Relaxed structures: amorphous Hf59Ti20Zr11Al10 oxide

A learned potential made each cell by melting and quenching, and DFT then relaxed it at 0 K.

A cell of the glass, with its volume free (Al4Hf20O68Ti7Zr4), relaxed in r2SCAN+rVV10:
103
Lattice="10.6909 0 0 0 10.6909 0 0 0 10.6909" pbc="T T T"
O 4.804 2.383 0.079
O 4.882 5.159 0.097
O 3.601 7.99 0.345
O 10.149 2.085 0.539
O 0.124 10.045 0.563
O 10.612 4.857 0.687
Hf 1.832 8.783 0.787
Ti 4.887 0.69 1.027
O 8.884 8.229 1.13
Hf 6.3 5.001 1.697
Al 7.718 9.731 1.65
O 3.309 0.6 1.792
O 2.624 3.99 1.854
O 1.569 6.873 1.879
O 8.271 3.619 1.951
O 6.133 10.612 2.137
Ti 1.011 5.103 2.172
Hf 9.742 1.973 2.491
O 8.812 0.182 2.585
O 4.728 5.935 2.559
Al 8.837 7.494 2.748
O 2.127 9.222 2.717
O 7.652 6.048 2.826
O 5.709 3.515 3.011
O 0.063 3.67 3.03
O 10.203 6.193 3.107
O 7.447 8.659 3.078
O 0.56 0.982 3.384
O 10.117 8.555 3.524
Hf 2.534 0.299 3.717
Zr 3.611 3.961 3.746
Zr 9.061 4.648 3.728
Zr 1.286 7.649 3.838
O 3.682 2.056 4.021
O 1.94 5.305 4.04
Al 4.563 6.707 4.059
O 8.559 2.467 4.154
Hf 9.914 10.327 4.315
Hf 6.397 9.668 4.436
O 4.175 10.061 4.596
Hf 6.657 2.803 4.666
O 6.165 0.936 4.821
O 3.198 7.468 4.86
O 5.763 7.699 4.863
O 1.23 9.684 4.948
O 4.886 5.213 5.025
O 7.464 4.631 5.116
O 8.489 7.36 5.381
O 8.176 10.119 5.42
O 10.157 4.582 5.529
O 0.564 7.062 5.637
Ti 7.084 6.342 5.696
O 2.496 1.183 5.993
O 10.322 0.564 6.129
Hf 4.526 0.783 6.111
O 2.983 3.907 6.066
Hf 1.345 5.176 6.069
O 5.477 2.743 6.459
Hf 4.246 8.119 6.554
O 5.65 9.638 6.609
Ti 1.187 10.284 6.745
Hf 4.697 4.735 7.041
Zr 9.747 7.405 7.047
O 8.549 2.482 7.083
O 5.927 6.597 7.117
Ti 9.503 3.951 7.206
O 8.328 5.665 7.245
O 2.933 9.583 7.176
Hf 8.661 0.362 7.309
O 0.797 3.456 7.292
Ti 2.295 2.449 7.621
O 3.488 6.347 7.571
O 0.152 9.015 7.595
O 0.431 5.96 7.728
O 8.239 9.039 8.03
O 6.778 0.674 8.115
O 1.307 0.931 8.085
O 4.09 1.074 8.121
O 6.26 4.384 8.424
O 3.81 3.555 8.501
O 4.497 8.579 8.631
Hf 5.805 2.36 8.854
Hf 6.425 9.421 8.931
Al 3.585 10.175 8.881
O 9.65 4.289 9.036
Ti 7.38 5.945 8.998
O 9.687 0.264 9.065
O 9.17 6.978 9.199
O 6.344 7.298 9.595
Hf 0.363 5.894 9.714
Hf 4.15 6.758 9.719
O 1.865 2.577 9.803
O 2.388 5.545 9.949
Hf 0.671 0.882 10.029
Hf 9.483 8.951 10.024
O 2.283 10.225 10.024
O 7.36 2.403 10.065
O 4.999 10.476 10.119
O 0.611 7.794 10.179
O 7.584 9.821 10.538
Hf 3.26 3.769 10.591
Hf 8.798 3.522 10.676
O 7.576 5.213 10.687

A cell of the glass, with its volume free (Al2Hf20O65Ti7Zr4), relaxed in r2SCAN+rVV10:
98
Lattice="10.2715 0 0 0 10.2715 0 0 0 10.2715" pbc="T T T"
Ti 7.631 1.556 0.008
O 9.435 0.787 0.155
O 5.729 1.978 0.249
O 9.552 5.502 0.243
O 4.785 9.397 0.275
O 4.283 3.835 0.597
O 1.955 5.329 0.59
O 2.634 7.774 0.919
Hf 2.329 3.209 1.009
O 4.829 6.6 0.974
Hf 2.777 9.902 1.183
Hf 9.233 3.869 1.405
O 7.204 4.786 1.4
Hf 9.575 9.454 1.519
Ti 5.808 3.381 1.713
Ti 3.237 6.104 1.713
O 7.157 7.327 1.686
O 7.739 2.428 1.812
O 7.485 10.044 1.81
Hf 5.868 8.858 2.074
O 0.607 3.112 2.345
O 10.223 7.635 2.277
O 2.882 1.627 2.42
O 1.193 9.918 2.368
O 2.976 4.308 2.677
O 4.028 9.623 2.74
O 9.433 0.682 2.989
O 5.552 2.131 3.09
O 5.529 4.64 3.172
O 8.85 4.836 3.24
Hf 1.044 1.397 3.343
Hf 7.101 5.983 3.261
Hf 7.532 1.137 3.5
O 3.124 6.726 3.495
O 5.674 7.55 3.77
O 0.909 5.553 3.884
O 6.157 9.958 3.889
Ti 10.1 7.244 4.078
O 8.238 7.616 4.137
Hf 4.184 0.802 4.246
Ti 2.529 4.918 4.318
O 7.717 2.859 4.721
O 2.123 0.755 4.997
O 0.02 2.096 5.006
Hf 5.643 3.631 4.978
Zr 9.591 4.066 5.019
Ti 4.131 7.394 4.963
O 0.296 8.742 5.014
O 3.663 2.855 5.09
O 8.319 0.177 5.295
O 6.929 5.362 5.26
Hf 6.917 8.673 5.378
O 4.03 9.356 5.42
O 5.813 1.569 5.534
O 3.959 5.491 5.51
O 9.714 5.981 5.693
Hf 0.207 0.222 5.987
O 1.678 4.259 5.984
O 2.578 7.48 6.187
O 5.55 7.451 6.251
Hf 7.563 1.642 6.595
Ti 2.699 2.624 6.836
O 8.061 7.713 6.804
Al 2.927 9.099 6.831
O 8.873 3.306 6.905
O 5.792 3.957 6.961
O 6.646 9.906 7.177
Hf 2.637 5.758 7.326
Hf 6.475 5.921 7.287
Al 9.557 6.678 7.254
O 1.581 10.038 7.446
O 1.027 2.258 7.602
O 9.255 0.443 7.704
O 4.055 1.628 7.773
O 3.139 3.882 8.126
O 0.669 5.625 8.131
O 4.505 6.038 8.12
O 4.092 9.096 8.137
O 8.402 5.67 8.196
O 10.135 8.027 8.187
O 6.673 1.972 8.384
Zr 9.857 3.954 8.531
Hf 8.252 8.939 8.454
Hf 5.352 0.266 8.707
O 2.428 7.197 8.788
Zr 5.118 3.444 8.862
O 6.514 7.54 8.981
Hf 0.793 0.861 9.155
O 6.352 4.904 9.287
Hf 4.31 7.535 9.486
O 7.137 10.148 9.633
O 8.44 3.172 9.807
O 0.654 3.02 10.045
Zr 0.785 7.157 10.013
O 2.515 1.261 10.19
Hf 7.584 6.261 10.25
O 0.984 9.329 10.223
O 8.899 8.08 10.262

A cell of the glass, with its volume free (Al4Hf20O66Ti7Zr3), relaxed in r2SCAN+rVV10:
100
Lattice="10.4776 0 0 0 10.4776 0 0 0 10.4776" pbc="T T T"
O 8.338 3.296 0.011
O 9.099 1.123 0.421
O 5.545 4.124 0.354
O 4.539 6.93 0.355
Hf 6.341 5.916 0.609
Hf 8.891 9.518 0.604
O 2.868 1.932 0.723
Ti 3.738 0.134 0.846
Ti 7.347 1.812 0.924
Hf 9.558 4.627 0.891
O 2.739 8.92 0.893
O 0.619 3.213 0.961
O 5.239 1.522 1.188
O 0.522 10.136 1.222
O 4.952 9.258 1.513
Hf 2.474 3.784 1.579
O 7.396 7.777 1.552
O 7.413 0.083 1.757
O 7.798 5.237 2.038
O 2.364 5.847 1.969
Hf 3.691 7.582 2.088
O 10.252 6.094 2.323
O 6.852 2.739 2.5
O 5.389 6.134 2.607
O 9.419 8.778 2.648
Hf 6.444 9.147 2.764
O 9.461 3.524 2.851
Al 0.512 9.551 2.911
O 3.592 0.537 2.955
O 4.013 3.64 3.003
Hf 8.522 6.922 3.108
O 1.688 8.196 3.221
Hf 5.061 1.972 3.266
Al 7.807 3.936 3.286
O 1.607 3.177 3.418
Ti 1.229 6.412 3.389
O 4.703 8.147 3.839
O 0.974 0.491 3.914
Ti 10.348 2.307 3.966
O 8.821 1.34 4.061
O 3.224 6.05 4.314
O 7.281 7.985 4.343
Ti 5.025 6.088 4.406
O 6.091 10.383 4.366
Al 2.667 0.512 4.507
O 7.819 5.091 4.595
O 0.956 5.285 4.805
Hf 2.72 4.098 4.869
O 9.62 7.011 4.915
O 6.312 2.312 4.951
O 3.526 2.063 5.098
O 10.222 3.132 5.549
O 9.293 9.673 5.509
Hf 7.722 0.73 5.569
O 4.896 4.475 5.593
O 3.195 9.683 5.594
Hf 5.103 8.999 5.691
Zr 9.552 5.074 5.883
O 5.531 6.957 6.019
Ti 8.431 8.091 5.997
Hf 5.064 2.432 6.549
O 1.525 0.876 6.723
O 6.997 9.386 6.668
O 4.913 0.386 6.827
O 2.139 3.958 6.846
O 8.026 6.455 7.041
O 9.147 1.132 7.166
Hf 10.427 10.052 7.235
O 6.865 1.576 7.299
Hf 6.189 5.388 7.264
O 8.085 4.083 7.365
Al 1.66 2.421 7.517
O 0.172 5.722 7.461
O 9.5 8.289 7.588
O 3.797 5.843 7.813
Hf 3.145 10.395 7.792
O 1.654 8.996 7.868
O 4.589 8.729 7.974
O 3.368 2.044 8.077
O 5.464 3.639 8.136
Zr 8.389 2.512 8.492
Hf 6.287 10.314 8.505
Hf 1.919 5.239 8.604
O 0.394 2.542 8.744
Hf 9.369 6.628 8.81
Ti 4.237 7.145 8.95
O 6.012 6.395 8.957
O 10.252 10.249 9.267
O 2.33 7.047 9.428
O 4.584 0.292 9.559
O 6.73 1.631 9.621
O 7.522 9.325 9.607
O 2.206 0.198 9.71
Hf 4.581 2.716 9.859
O 0.249 5.358 9.883
Zr 1.29 8.794 9.923
O 2.941 4.129 9.979
O 8.176 5.809 10.133
O 9.981 7.899 10.308
Hf 0.664 1.407 10.464

A cell of the glass, with its volume free (Al4Hf20O66Ti6Zr4), relaxed in r2SCAN+rVV10:
100
Lattice="10.4748 0 0 0 10.4748 0 0 0 10.4748" pbc="T T T"
O 4.065 7.273 0.025
O 10.173 1.991 0.151
O 10.38 4.829 0.192
O 1.794 10.122 0.212
O 9.467 7.174 0.269
O 4.485 4.629 0.401
O 1.587 7.525 0.361
Hf 0.019 8.998 0.532
Ti 3.196 8.893 0.579
Zr 1.728 1.681 0.809
O 4.597 10.038 0.76
O 2.41 3.589 0.976
Hf 6.245 5.667 1.1
Hf 2.92 5.804 1.139
O 7.88 1.417 1.224
Zr 6.708 10.019 1.186
O 6.302 3.767 1.71
O 10.281 0.097 1.793
Al 9.546 1.766 1.816
Hf 4.361 2.936 1.752
Zr 9.733 5.697 1.979
O 7.865 6.12 2.134
O 4.82 6.48 2.308
O 3.097 1.321 2.438
O 9.178 3.553 2.38
O 2.993 8.331 2.381
O 1.421 5.958 2.541
O 10.291 7.999 2.543
O 7.979 9.247 2.506
O 5.7 1.568 2.744
O 0.722 2.163 2.684
Hf 7.321 2.782 3.115
O 5.583 9.607 3.071
O 3.707 4.171 3.15
Hf 9.586 9.73 3.475
Hf 4.692 7.931 3.631
O 8.923 1.421 3.674
Hf 1.472 7.635 3.741
O 1.265 9.74 3.928
Ti 10.325 3.152 4.053
O 7.335 4.469 4.16
Ti 5.505 0.569 4.348
Hf 2.39 0.882 4.26
O 10.133 4.949 4.296
O 3.2 7.402 4.845
O 5.998 7.099 4.928
O 1.602 2.712 4.954
O 3.928 10.031 4.954
O 4.154 1.977 5.063
O 6.721 2.091 5.06
Hf 3.281 3.992 5.079
O 6.933 10.138 5.267
Ti 6.781 5.379 5.509
O 0.344 7.647 5.466
O 9.613 10.06 5.478
O 1.903 5.382 5.578
O 9.781 2.656 5.778
O 5.083 4.474 5.788
O 8.327 6.614 5.751
Zr 8.396 1.143 6.012
Hf 7.123 8.306 6.195
Hf 10.16 5.792 6.264
O 1.812 0.546 6.497
Ti 2.623 6.873 6.605
Hf 5.574 2.725 6.919
O 5.184 8.915 6.936
O 7.323 4.32 6.964
Ti 3.669 9.995 6.962
Hf 1.067 2.417 7.087
O 2.275 8.716 7.069
Hf 0.255 9.461 7.095
O 2.961 3.334 7.168
O 1.083 6.553 7.547
O 8.567 8.989 7.462
O 7.266 1.584 7.602
O 4.489 1.049 7.739
O 3.945 6.447 7.695
O 9.928 0.908 7.808
O 0.131 4.12 7.792
O 6.737 7.223 7.839
O 9.152 6.104 8.274
O 5.271 3.598 8.6
Al 7.862 4.798 8.572
Hf 5.029 7.766 8.769
O 0.08 8.513 8.923
O 3.858 9.47 8.985
O 1.517 2.528 9.162
Hf 3.363 3.693 9.226
Hf 8.228 7.853 9.201
O 8.54 3.315 9.278
Hf 8.266 1.27 9.437
Hf 0.552 6.397 9.436
Al 4.668 0.542 9.542
Al 10.34 3.451 9.535
O 2.307 5.377 9.658
O 6.395 0.646 9.818
O 7.082 5.777 9.797
O 8.704 9.786 10.183
O 3.819 1.905 10.338
O 6.524 8.342 10.27

A cell of the glass, with its volume free (Al4Hf20O66Ti7Zr3), relaxed in r2SCAN+rVV10:
100
Lattice="10.6456 0 0 0 10.6456 0 0 0 10.6456" pbc="T T T"
O 2.197 4.406 0.224
Hf 10.396 0.163 0.29
Al 7.922 2.101 0.27
O 1.434 9.503 0.291
O 4.821 3.586 0.501
O 7.476 3.861 0.553
O 6.849 8.94 0.553
O 5.56 6.077 0.662
O 8.342 6.568 0.782
Hf 5.027 8.04 0.821
O 4.127 10.056 1.016
Hf 4.9 1.554 1.133
O 9.387 9.057 1.075
O 10.188 4.667 1.324
O 8.528 0.873 1.413
O 0.684 1.396 1.541
O 0.659 7.209 1.454
Al 1.867 8.465 1.597
Zr 1.344 5.232 1.764
Hf 5.965 4.622 2.035
Ti 9.495 7.159 2.045
O 3.343 7.553 1.996
Hf 7.706 9.897 2.234
O 5.927 0.258 2.477
O 3.466 1.408 2.617
O 6.122 2.671 2.564
O 1.934 9.631 2.92
O 5.526 8.261 3.013
O 1.667 3.749 3.095
Zr 1.516 1.76 3.206
O 7.189 5.792 3.18
O 8.376 8.226 3.169
Hf 4.06 10.184 3.333
O 4.618 5.031 3.515
O 1.956 6.156 3.623
O 10.026 6.298 3.59
Hf 3.75 6.951 4.001
Ti 6.892 7.32 3.996
O 10.63 0.514 4.115
Zr 6.532 1.551 4.261
O 7.628 10.479 4.382
Al 1.171 9.873 4.47
O 3.493 8.766 4.845
O 4.944 0.452 4.875
O 8.431 2.38 4.933
O 2.412 0.443 4.999
Hf 1.709 4.659 4.993
O 0.787 2.731 5.195
O 5.572 6.658 5.197
O 6.163 3.183 5.506
O 3.263 3.329 5.511
Hf 9.777 6.962 5.46
O 0.469 8.69 5.469
Ti 9.917 1.543 5.564
Hf 4.865 4.677 5.638
O 7.893 7.793 5.62
O 3.203 5.852 5.738
O 8.595 5.361 6.053
O 5.915 9.163 6.134
O 0.483 5.574 6.283
Ti 2.433 1.881 6.402
Ti 7.537 10.023 6.454
O 9.342 10.516 6.485
Hf 4.054 9.746 6.614
Hf 7.822 3.76 6.693
O 0.78 0.99 6.989
Hf 6.383 7.345 7.14
O 6.806 0.95 7.197
O 3.884 1.155 7.174
O 9.439 2.603 7.171
O 6.079 5.216 7.214
O 10.095 7.667 7.392
O 4.418 7.761 7.453
Hf 0.231 9.556 7.516
O 2.286 9.512 7.854
O 2.097 3.04 7.992
O 7.586 8.899 7.993
Ti 0.247 6.096 8.136
Ti 5.53 1.236 8.529
O 5.207 3.103 8.544
Hf 0.196 2.379 8.557
O 1.764 6.726 8.62
O 7.865 4.186 8.735
Al 3.459 6.998 8.694
O 4.802 10.19 8.674
O 10.629 4.384 8.998
O 4.093 5.38 9.004
O 6.809 6.811 9.12
O 9.759 9.651 9.228
Hf 6.061 4.889 9.442
O 1.133 0.807 9.498
O 9.65 6.64 9.481
Hf 3.342 3.533 9.563
Hf 8.337 8.203 9.846
Hf 2.922 10.236 9.764
O 9.446 2.021 10.021
O 3.675 8.136 10.01
O 3.681 1.511 10.077
O 6.435 1.355 10.279
Hf 9.131 4.879 10.339

A cell of the glass, with its volume free (Al2Hf20O65Ti7Zr4), relaxed in r2SCAN+rVV10:
98
Lattice="10.5718 0 0 0 10.5718 0 0 0 10.5718" pbc="T T T"
Hf 1.729 1.878 0.197
Ti 5.299 2.217 0.26
O 3.072 7.884 0.431
O 6.298 3.807 0.472
O 8.563 0.494 0.742
O 0.538 4.571 0.711
O 2.021 10.46 0.739
O 8.825 6.115 0.853
Hf 1.631 6.395 0.964
O 0.459 8.083 0.96
O 3.668 2.254 1.141
O 7.925 8.447 1.262
Hf 6.718 10.189 1.29
Hf 4.72 7.243 1.469
O 5.143 9.121 1.657
O 6.374 1.721 1.752
O 3.304 5.658 1.838
O 8.829 3.082 1.919
O 6.415 5.848 1.948
O 1.399 2.553 2.097
Ti 1.34 9.816 2.372
O 10.375 0.003 2.524
Hf 6.837 3.722 2.507
Hf 10.568 3.964 2.655
O 0.545 5.977 2.722
Zr 8.118 6.849 2.734
Hf 8.827 1.236 2.919
Ti 3.205 2.351 3.061
O 4.874 3.71 3.2
O 7.418 10.348 3.181
O 2.36 0.543 3.447
O 4.257 7.316 3.459
O 1.601 8.42 3.49
O 8.335 4.91 3.622
Hf 3.774 5.36 3.835
O 6.817 7.834 3.958
O 7.275 2.414 4.104
O 10.076 2.525 4.071
O 2.445 3.719 4.085
O 9.319 7.761 4.178
O 4.324 1.515 4.421
Zr 0.666 7.01 4.493
O 9.16 0.332 4.857
O 0.143 4.786 4.866
Hf 7.969 9.308 4.912
Al 9.047 4.3 5.192
O 5.193 5.837 5.182
Hf 5.197 7.939 5.219
Ti 5.947 2.059 5.308
O 2.344 5.989 5.305
Hf 2.937 0.162 5.404
O 3.52 8.947 5.542
Al 1.734 4.238 5.803
O 6.225 9.618 5.804
Hf 10.383 1.52 5.877
O 1.03 10.319 6.122
O 6.04 3.61 6.226
O 1.673 2.349 6.258
O 8.268 5.326 6.399
O 9.118 3.007 6.454
O 0.262 7.425 6.529
O 6.894 1.395 6.73
O 3.437 4.104 6.784
O 8.874 8.857 6.8
O 4.161 0.927 6.88
O 6.289 7.241 7.04
Hf 5.044 5.317 7.084
O 0.932 4.815 7.376
Hf 8.882 6.88 7.379
Ti 10.536 9.525 7.509
O 9.873 0.71 7.681
Hf 7.556 3.298 7.726
O 3.795 6.741 7.704
Hf 1.816 6.674 7.756
Hf 3.124 2.421 7.89
Zr 5.809 0.458 8.236
O 1.59 8.698 8.383
O 6.345 4.79 8.51
O 4.56 9.267 8.608
Ti 6.029 8.03 8.702
O 4.94 2.414 8.884
O 10.221 6.634 8.918
O 7.033 9.537 8.938
O 2.527 0.802 9.084
O 7.598 1.738 9.068
O 8.761 4.328 9.121
O 7.849 7.168 9.107
Hf 0.251 4.463 9.304
O 2.052 3.293 9.361
O 9.853 9.584 9.355
Ti 9.137 0.86 9.627
O 1.858 5.905 9.6
Hf 2.872 9.449 9.692
O 10.415 2.107 10.004
O 5.636 6.909 10.178
Zr 7.213 5.461 10.289
O 5.476 0.451 10.352
Hf 9.367 7.957 10.476
